Relaxed structures: amorphous As27Ge18Ga11Te36.1Se7.9

A learned potential made each cell by melting and quenching, and set its density. DFT then relaxed only the atoms.

A cell of the glass (As21Ga9Ge14Se6Te28), relaxed in r2SCAN-D3:
78
Lattice="13.3512 0 0 0 13.3512 0 0 0 13.3512" pbc="T T T"
Te 4.364 2.602 0.171
Te 9.714 10.671 0.329
As 1.814 1.844 0.538
As 0.985 4.278 0.598
Se 5.991 5.557 0.696
Ge 12.263 10.153 0.659
Te 3.404 8.86 1.209
Ge 9.71 6.914 1.535
Te 4.218 12.37 1.778
Te 9.296 4.129 1.939
Ge 1.447 12.845 1.903
As 12.175 0.818 2.203
Ga 5.259 7.23 2.231
Ge 5.389 1.353 2.429
As 7.742 0.688 2.55
Te 7.61 8.478 2.7
As 13.199 4.779 2.785
As 3.405 4.317 3.145
Ge 11.45 3.042 3.229
As 2.051 8.021 3.307
Te 12.339 10.091 3.301
Ge 11.268 12.536 3.833
As 1.369 3.389 4.135
As 9.186 11.2 4.084
As 3.895 6.523 4.202
Ga 1.081 11.654 4.153
As 7.138 12.527 4.321
As 4.908 2.746 4.404
Ga 8.928 4.524 4.521
Te 2.868 9.952 4.93
Te 10.934 6.217 5.199
As 7.018 8.008 5.223
Te 3.511 0.724 5.36
Te 9.785 2.149 5.434
Te 6.68 5.476 5.362
Te 12.993 13.155 5.714
Ga 9.212 8.049 6.246
Ge 1.545 4.315 6.492
Te 9.912 10.521 6.512
Te 7.722 0.24 6.754
Se 3.849 3.974 7.04
As 1.52 6.74 7.127
Ga 5.114 0.159 7.373
Te 5.301 10.91 7.549
Ge 10.877 5.375 7.739
Ga 9.714 3.135 8.006
Te 0.106 2.806 8.058
Te 7.139 3.454 8.217
Ga 3.421 5.817 8.517
Se 9.308 7.122 8.542
Te 12.943 6.747 8.918
Se 5.454 7.163 9.062
Ga 7.424 5.703 9.402
Te 4.732 1.503 9.609
Te 10.563 1.468 9.799
As 6.048 11.27 10.009
Ga 0.475 4.451 10.088
As 8.32 0.07 10.167
As 7.853 9.561 10.25
Te 11.99 11.241 10.229
Se 2.813 4.739 10.589
As 3.113 13.179 10.834
Te 3.888 10.098 11.05
Ge 9.477 11.313 11.069
Se 8.42 4.977 11.443
Ge 4.929 7.758 11.432
Te 1.232 8.228 11.418
As 1.322 1.462 11.478
Ge 12.921 13.02 11.98
Te 12.366 4.116 12.268
As 6.955 8.747 12.415
Ge 3.012 6.491 12.604
Ge 4.763 0.105 12.686
Te 7.43 0.197 12.791
Ge 7.973 6.62 13.083
Te 10.916 0.818 13.284
Te 12.577 7.651 13.275
As 0.882 11.455 13.287

A cell of the glass (As21Ga9Ge14Se6Te28), relaxed in r2SCAN-D3:
78
Lattice="13.3512 0 0 0 13.3512 0 0 0 13.3512" pbc="T T T"
Se 1.878 0.321 0.1
Ge 4.47 11.059 0.076
Te 7.617 6.112 0.178
As 6.444 9.518 0.24
As 5.033 1.956 0.902
Se 11.864 5.663 1.015
Te 3.959 7.159 1.088
As 0.114 8.397 1.051
Te 11.345 1.674 1.165
Te 7.591 2.283 1.261
As 11.008 8.706 1.253
Se 9.522 12.388 1.292
Se 0.805 10.713 1.702
Te 1.909 3.48 2.147
Ga 12.594 3.677 2.147
As 3.256 10.688 2.298
Ge 6.12 6.236 2.415
Te 6.683 10.201 2.827
Ga 2.316 6.022 2.891
Ge 6.564 3.832 3.118
As 0.13 7.18 3.186
Ge 9.207 11.215 3.312
Te 3.277 13.166 3.261
As 10.473 9.164 3.644
Ge 11.437 1.012 3.691
As 7.981 7.563 3.669
As 5.918 13.327 3.874
Se 13.344 13.028 4.106
Te 8.563 4.928 4.517
Te 11.954 3.384 4.709
Te 9.201 13.339 4.838
Te 5.317 2.352 4.898
Te 0.851 9.107 4.875
Te 3.6 5.748 5.119
Ge 0.762 1.362 5.824
Ge 11.759 8.301 5.758
As 3.668 10.905 5.758
Te 7.276 8.458 6.007
As 5.903 11.96 6.002
Ga 2.372 7.594 6.459
As 2.544 12.943 6.788
Ga 7.469 5.915 6.885
As 4.846 0.311 7.419
Te 12.359 0.52 7.745
Te 3.78 9.31 7.814
Te 11.464 10.096 7.796
Te 10.029 5.967 7.98
Te 8.865 1.816 8.128
Ge 11.342 2.951 8.083
Ge 5.838 4.447 8.176
Te 0.584 6.645 8.194
Te 2.112 3.217 8.295
Ga 9.996 8.342 9.149
As 2.017 12.373 9.122
As 4.512 12.14 9.389
Ge 0.182 9.101 9.471
As 7.488 3.36 9.746
Ga 2.407 5.389 9.676
Te 4.855 6.401 9.93
Ge 2.333 1.309 10.026
Te 7.664 9.237 9.965
As 9.105 5.09 10.323
As 4.726 0.982 10.504
Te 11.082 3.406 10.947
Te 11.626 7.931 11.244
Te 12.086 11.859 11.461
Te 7.61 13.054 11.599
Te 2.874 9.999 11.66
As 0.764 1.744 11.881
Ga 12.317 5.467 11.989
Se 1.439 5.665 11.955
As 8.215 10.582 12.131
As 4.528 3.357 12.275
Ga 5.265 5.662 12.55
Ge 5.183 0.013 12.7
Ga 1.035 11.536 12.69
Ge 2.174 3.534 12.847
Ge 10.567 10.767 13.275

A cell of the glass (As22Ga8Ge14Se7Te29), relaxed in r2SCAN-D3:
80
Lattice="13.4841 0 0 0 13.4841 0 0 0 13.4841" pbc="T T T"
Te 5.131 4.315 0.245
As 1.388 2.587 0.468
Ge 12.669 3.644 0.453
Se 2.093 6.798 0.74
Te 11.079 1.716 0.996
Te 7.377 1.315 1.211
Ga 2.684 4.545 1.218
Ga 9.053 3.268 1.422
Te 11.916 6.146 1.472
As 5.141 2.369 1.979
As 6.199 11.442 2.115
Ge 3.389 13.2 2.126
As 8.021 9.784 2.243
Te 9.942 11.585 2.374
Te 5.329 7.405 2.474
Te 2.138 10.761 2.531
Te 1.129 1.028 2.556
Ge 4.525 9.9 3.044
Ge 2.595 7.146 3.117
Te 11.77 9.712 3.143
Se 8.615 4.421 3.449
As 5.536 4.082 3.746
Ga 10.792 5.255 3.734
Te 2.897 4.384 3.902
As 6.777 12.673 4.176
Te 12.687 3.609 4.392
Ge 7.977 9.295 4.67
Te 4.411 0.164 4.835
As 6.245 7.509 4.995
Ge 10.406 9.157 5.346
As 10.917 1.87 5.367
As 4.677 9.436 5.438
Te 12.472 13.24 5.509
Ga 5.608 2.528 5.655
Se 10.536 6.753 5.677
As 6.624 10.907 5.852
Te 1.323 7.408 6.482
As 7.868 2.146 6.647
As 0.719 9.938 6.633
Se 8.969 12.045 7.017
As 8.021 4.49 7.27
Ge 11.855 9.811 7.321
Te 4.145 3.516 7.641
Ge 12.104 6.14 7.626
Ge 11.277 12.234 7.599
Te 0.446 3.075 7.725
Ge 11.336 2.528 7.783
Se 7.897 8.487 8.276
Te 4.629 0.394 8.353
As 2.913 7.948 8.594
As 7.336 0.769 8.658
As 10.015 4.427 8.696
Ga 8.003 10.8 8.888
Ga 6.278 4.5 9.009
As 11.229 8.149 8.998
Te 5.231 11.124 8.991
As 1.488 9.977 9.109
Te 10.953 0.566 9.552
Ge 13.395 8.288 10.096
Te 1.195 0.023 10.268
Ge 0.875 2.847 10.282
Te 1.681 6.369 10.313
Se 5.638 6.266 10.483
Te 6.951 2.424 10.609
Ga 7.47 7.818 10.557
Ge 3.695 0.839 10.833
Ge 9.643 3.045 10.891
Te 3.324 3.382 11.305
As 9.799 6.748 11.349
Te 12.493 4.375 11.393
Te 8.719 11.291 11.381
Ga 5.062 10.932 11.628
Te 2.645 9.84 12.04
Te 12.279 11.43 12.037
As 7.026 9.552 12.31
As 1.372 12.079 12.589
Se 4.682 13.171 12.62
Te 8.534 4.832 12.68
Te 12.839 8.834 12.753
As 10.377 7.927 13.383

A cell of the glass (As21Ga9Ge15Se6Te29), relaxed in r2SCAN-D3:
80
Lattice="13.4692 0 0 0 13.4692 0 0 0 13.4692" pbc="T T T"
Se 12.21 6.438 0.075
Se 5.827 8.553 0.133
Ge 8.752 3.536 0.187
Te 6.735 1.556 0.357
Te 12.786 0.042 0.55
As 3.116 0.981 0.707
Ga 7.436 7.049 0.942
Ge 4.569 2.934 1.187
As 3.045 10.829 1.402
Ga 9.384 10.343 1.491
Ge 0.982 1.48 1.867
As 0.909 3.98 2.08
Se 9.444 7.908 2.072
Ge 4.792 9.23 2.118
Te 1.499 7.671 2.329
Se 7.594 11.792 2.289
Te 6.537 5.127 2.431
As 3.971 12.897 2.435
Te 10.357 3.95 2.7
Te 10.522 0.701 2.879
Te 11.395 11.288 2.999
As 1.48 10.263 3.218
Te 3.179 3.926 3.376
As 3.794 7.576 3.603
Ge 6.351 10.319 3.618
Te 1.843 0.053 3.91
Ge 12.677 4.218 3.947
As 7.206 1.836 4.063
Ge 7.848 4.211 4.505
Te 7.747 8.567 4.949
As 3.035 9.49 5.041
Ge 10.747 9.516 5.03
As 9.051 0.601 5.069
As 12.808 2.052 5.062
As 4.783 11.292 5.231
Ga 13.016 5.905 5.803
Te 5.397 1.376 5.9
Te 13.189 8.512 5.881
Te 5.869 5.717 6.044
Ge 10.555 2.281 6.103
As 9.579 4.575 6.217
Te 2.01 5.059 6.171
As 1.132 2.635 6.689
Te 10.34 11.376 7.042
Ge 8.01 9.813 7.239
Ge 5.731 3.461 7.353
As 1.302 10.805 7.372
Ge 5.565 10.494 7.483
As 4.272 8.398 7.657
Se 12.015 5.332 8.023
Te 2.626 13.107 8.079
Se 11.148 1.554 8.308
Ge 12.896 3.162 8.366
Ga 7.111 6.384 8.372
Te 8.153 3.881 8.499
Te 9.212 7.89 8.475
Ga 12.511 10.717 8.544
Te 3.754 3.486 9.049
As 1.148 7.481 8.962
As 2.53 9.507 9.06
Ga 4.956 12.099 9.247
Te 6.799 0.444 9.512
Te 5.311 7.466 9.91
As 12.72 8.61 10.065
Ga 1.464 0.341 10.353
Te 12.747 12.386 10.669
Te 0.447 2.909 10.815
As 5.497 3.907 10.927
As 12.655 6.15 11.252
Ge 5.489 1.517 11.447
As 1.53 6.93 11.39
Te 9.518 1.83 11.66
Te 4.473 11.326 11.688
Ge 3.411 0.199 11.862
Ga 11.989 1.335 11.899
Te 0.748 9.419 12.053
Te 8.313 5.941 12.157
Te 9.775 10.044 12.391
Te 3.996 4.752 12.877
Ga 10.177 7.626 13.185

A cell of the glass (As21Ga9Ge14Se6Te28), relaxed in r2SCAN-D3:
78
Lattice="13.3512 0 0 0 13.3512 0 0 0 13.3512" pbc="T T T"
As 9.771 10.353 0.082
As 2.521 2.944 0.187
Ge 7.918 12.019 0.277
Se 3.78 12.797 0.357
Ga 10.923 1.289 0.475
As 6.165 2.233 0.645
Te 1.443 5.295 0.696
Ge 8.859 8.2 0.679
Te 10.867 6.535 0.785
As 2.286 8.826 0.892
Te 12.727 13.053 1.48
As 7.8 3.796 1.677
Ga 3.337 10.862 1.723
Ga 11.097 11.127 1.966
Te 4.858 5.553 2.298
Te 5.967 10.321 2.303
Ga 7.978 13.105 2.489
Te 9.52 2.018 2.637
As 7.34 8.135 2.711
Ge 5.269 2.057 2.91
Te 2.615 2.286 2.903
Te 12.467 9.028 3.141
Ge 2.368 5.001 3.336
Se 2.258 11.846 3.715
Se 5.95 0.005 3.819
As 6.422 4.035 3.848
Se 9.631 11.765 3.837
Ge 8.491 9.662 4.333
Te 9.746 5.723 4.505
Ge 10.485 8.287 4.834
Ge 0.713 10.454 4.83
Te 2.508 8.694 5.645
Te 5.97 7.603 5.81
Ge 2.114 1.709 6.134
As 7.272 10.924 6.13
Te 11.491 4.262 6.171
Te 7.415 2.083 6.336
Te 0.731 6.647 6.357
Te 12.815 12.114 6.428
Te 3.896 3.714 6.498
Ga 7.788 5.764 6.516
As 9.636 0.739 6.772
As 11.206 8.383 7.144
Te 3.331 13.03 7.597
As 6.851 9.156 7.731
Ge 10.964 10.747 7.718
As 8.796 11.96 7.77
Ge 2.483 5.416 7.867
As 8.947 7.777 7.883
Te 0.336 2.59 8.136
Ge 7.347 4.027 8.191
Ga 9.838 4.186 8.315
Ge 3.485 9.659 8.299
Te 4.164 7.084 9.041
Te 10.306 1.61 9.164
As 1.158 9.781 9.249
Ge 2.055 0.942 9.416
As 1.409 4.413 9.829
Te 11.365 5.744 9.984
Ge 9.813 7.949 10.188
Te 6.004 0.405 10.281
Te 3.617 2.929 10.284
Te 11.014 10.309 10.359
Ga 8.217 1.617 10.924
As 0.742 7.999 10.906
As 2.051 11.2 11.101
Te 4.947 9.87 11.166
Te 0.43 13.284 11.155
As 2.789 6.677 11.352
Te 7.995 4.088 11.742
Te 7.686 7.908 11.668
Se 9.491 0.055 12.286
Ga 10.476 4.677 12.289
Ga 5.727 12.165 12.406
Se 12.061 2.933 12.567
As 0.703 9.759 12.637
As 4.194 8.046 12.911
As 4.732 4.086 13.33

A cell of the glass (As22Ga8Ge14Se7Te29), relaxed in r2SCAN-D3:
80
Lattice="13.4841 0 0 0 13.4841 0 0 0 13.4841" pbc="T T T"
As 9.636 5.75 0.049
Se 2.522 2.71 0.168
Te 5.913 0.588 0.378
As 7.453 4.566 0.414
Te 12.061 8.743 0.794
As 12.326 1.169 0.872
Ge 4.952 10.661 1.226
Ga 12.75 5.972 1.472
Te 3.586 8.274 1.607
Ge 3.724 12.906 1.716
Ge 12.879 11.14 1.798
Ga 8.942 12.253 2.117
As 8.173 7.967 2.417
Ge 2.028 1.862 2.524
Te 7.521 0.858 2.697
As 1.336 5.75 2.721
Te 10.533 5.745 2.942
Te 7.058 10.36 2.922
Te 5.246 6.502 2.97
As 10.559 8.385 2.967
Se 1.36 11.424 3.201
Te 0.087 3.592 3.388
Te 11.138 11.952 3.521
Te 4.218 2.985 3.676
Ga 2.232 9.257 3.711
Te 0.472 7.512 4.468
Te 4.146 0.731 5.32
Te 9.592 1.92 5.271
Ga 4.712 7.027 5.477
Se 3.647 9.27 5.863
Te 9.547 9.694 5.951
Te 3.135 5.063 6.148
As 8.314 0.021 6.43
As 5.456 10.924 6.437
Ga 6.141 1.179 6.935
Te 10.289 5.779 6.936
Te 6.819 6.879 6.937
Se 13.423 3.4 7.032
Ga 8.907 3.548 7.21
Ge 7.319 9.382 7.221
As 13.478 9.498 7.396
Te 11.864 12.972 7.573
Te 6.406 3.606 7.791
Ge 11.204 10.412 7.802
Ge 2.479 6.361 8.292
As 0.053 7.074 8.288
Te 2.352 12.354 8.349
Ge 1.742 2.514 8.464
As 12.138 4.736 8.455
As 9.559 0.098 8.697
As 4.813 11.295 8.858
As 10.248 2.458 8.987
As 5.934 13.464 9.088
As 0.568 10.775 9.436
Te 4.02 8.081 9.515
Te 7.842 9.699 9.792
Te 2.594 4.512 10.14
As 10.442 9.989 10.099
Te 0.149 1.437 10.493
Se 4.521 1.204 10.603
Ga 1.975 9.188 10.593
As 6.94 5.857 10.651
Ga 2.445 0.01 10.833
Te 9.619 5.88 10.754
Te 13.325 7.602 10.829
Ge 10.816 12.417 10.983
Ge 9.287 3.205 11.076
As 6.906 3.572 11.676
Ge 6.939 12.286 11.947
Ge 1.505 5.886 12.239
Se 5.65 10.249 12.497
Se 12.785 4.715 12.71
Ge 0.304 2.508 12.929
As 6.312 6.591 12.976
Te 1.8 9.941 13.065
Te 9.288 11.437 13.117
Ge 2.184 12.547 13.106
As 13.09 12.554 13.232
Te 9.969 2.032 13.355
As 8.369 7.919 13.433
